Relaxed structures from a DFT study of the aqueous cleavage of the Si-O bond of Si(OH)3-OSiF3 (a cluster model of SiO2) by H3PO4; 3 further explicit waters

They can include metastable forms and fragments. Learned potentials proposed many of the starting structures.

The reactants' complex (3 F, 12 H, 11 O, 1 P and 2 Si atoms, singlet), relaxed in B3LYP-D4 in a continuum of water:
29
pbc="F F F"
O -0.799 -1.313 -0.483
Si 0.262 -1.174 -1.716
O 0.298 0.298 -2.382
O -0.033 -2.18 -2.959
O 1.692 -1.564 -1.01
Si 3.143 -1.396 -0.416
F 4.147 -2.381 -1.156
F 3.743 0.055 -0.617
F 3.237 -1.781 1.116
O 1.559 0.651 1.277
P 0.701 0.119 2.486
O 1.51 -0.111 3.699
O -0.44 1.17 2.756
O 0.026 -1.225 2.009
O -2.004 1.895 0.77
O 0.373 2.187 -0.473
O -3.209 -0.184 -0.546
H -1.721 -0.943 -0.562
H 0.339 1.076 -1.768
H -0.091 -3.135 -2.805
H 1.125 1.297 0.632
H -0.313 -1.249 1.064
H -1.064 1.401 1.997
H -2.63 2.601 0.993
H -2.525 1.187 0.318
H -0.542 2.259 -0.099
H 0.697 3.09 -0.611
H -3.912 -0.674 -0.089
H -3.569 0.026 -1.424

The products' complex (3 F, 12 H, 11 O, 1 P and 2 Si atoms, singlet), relaxed in B3LYP-D4 in a continuum of water:
29
pbc="F F F"
O 1.863 -1.465 -0.435
Si 0.4 -2.114 -0.092
O -0.619 -2.18 -1.345
O 0.638 -3.61 0.49
O -1.535 0.202 -2.285
Si -0.604 1.407 -2.718
F -0.971 2.791 -2.032
F -0.67 1.679 -4.285
F 0.925 1.107 -2.419
O -0.241 1.315 0.587
P -0.841 0.22 1.537
O -2.319 0.197 1.467
O -0.348 0.462 2.996
O -0.176 -1.145 1.109
O 2.193 0.729 3.224
O 2.366 1.08 0.503
O -3.581 0.352 -0.875
H 2.4 -1.838 -1.151
H -0.961 -1.343 -1.743
H -0.115 -4.205 0.625
H 0.769 1.343 0.53
H -3.182 0.328 0.038
H 0.67 0.54 3.128
H 2.636 -0.091 3.493
H 2.44 0.864 2.278
H 2.385 0.196 0.071
H 2.926 1.667 -0.028
H -4.028 1.21 -0.947
H -2.423 0.302 -1.723

An intermediate (3 F, 12 H, 11 O, 1 P and 2 Si atoms, singlet), relaxed in B3LYP-D4 in a continuum of water:
29
pbc="F F F"
O -0.815 1.054 -0.214
Si -0.688 -0.616 -0.482
O 0.415 -1.178 -1.594
O -1.635 -1.647 0.433
O -1.927 -0.54 -1.755
Si -1.907 -0.637 -3.322
F -3.339 -0.288 -3.927
F -0.898 0.372 -4.033
F -1.559 -2.078 -3.905
O 0.711 -0.882 3.334
P 1.007 0.028 2.098
O 2.464 0.386 2.128
O 0.081 1.307 2.248
O 0.579 -0.677 0.803
O 1.419 2.49 -1.033
O 3.429 1.548 0.158
O -1.597 -1.989 3.123
H -1.558 1.483 -0.666
H 1.305 -1.329 -1.247
H -2.478 -1.876 0.014
H 1.47 2.395 -1.998
H 3.042 1.035 1.007
H -0.396 1.488 1.393
H -2.309 -1.459 3.513
H 0.611 1.993 -0.761
H 2.608 1.923 -0.376
H 3.881 0.896 -0.407
H -0.22 -1.314 3.326
H -1.698 -1.887 2.141

An intermediate (3 F, 12 H, 11 O, 1 P and 2 Si atoms, singlet), relaxed in B3LYP-D4 in a continuum of water:
29
pbc="F F F"
O 0.505 -2.884 -0.596
Si -0.216 -1.403 -0.541
O -1.841 -1.084 -0.69
O -0.651 -1.905 1.241
O 0.141 -1.025 -2.209
Si 0.966 0.034 -3.024
F 1.06 -0.378 -4.557
F 2.467 0.225 -2.535
F 0.323 1.493 -3.024
O 1.507 2.181 0.528
P 1.119 0.822 1.198
O -0.163 1.046 2.083
O 2.226 0.268 2.012
O 0.693 -0.101 0.005
O 1.426 -2.284 2.73
O -0.526 3.162 -0.728
O -2.29 1.425 0.576
H 0.947 -3.08 -1.435
H -2.115 -0.856 -1.592
H 0.13 -2.118 1.868
H 0.741 2.617 0.005
H -1.016 1.25 1.585
H 1.221 -2.345 3.676
H -1.261 -1.325 1.726
H 1.843 -1.397 2.606
H -0.453 2.868 -1.651
H -1.26 2.626 -0.35
H -2.365 0.551 0.134
H -3.159 1.617 0.961
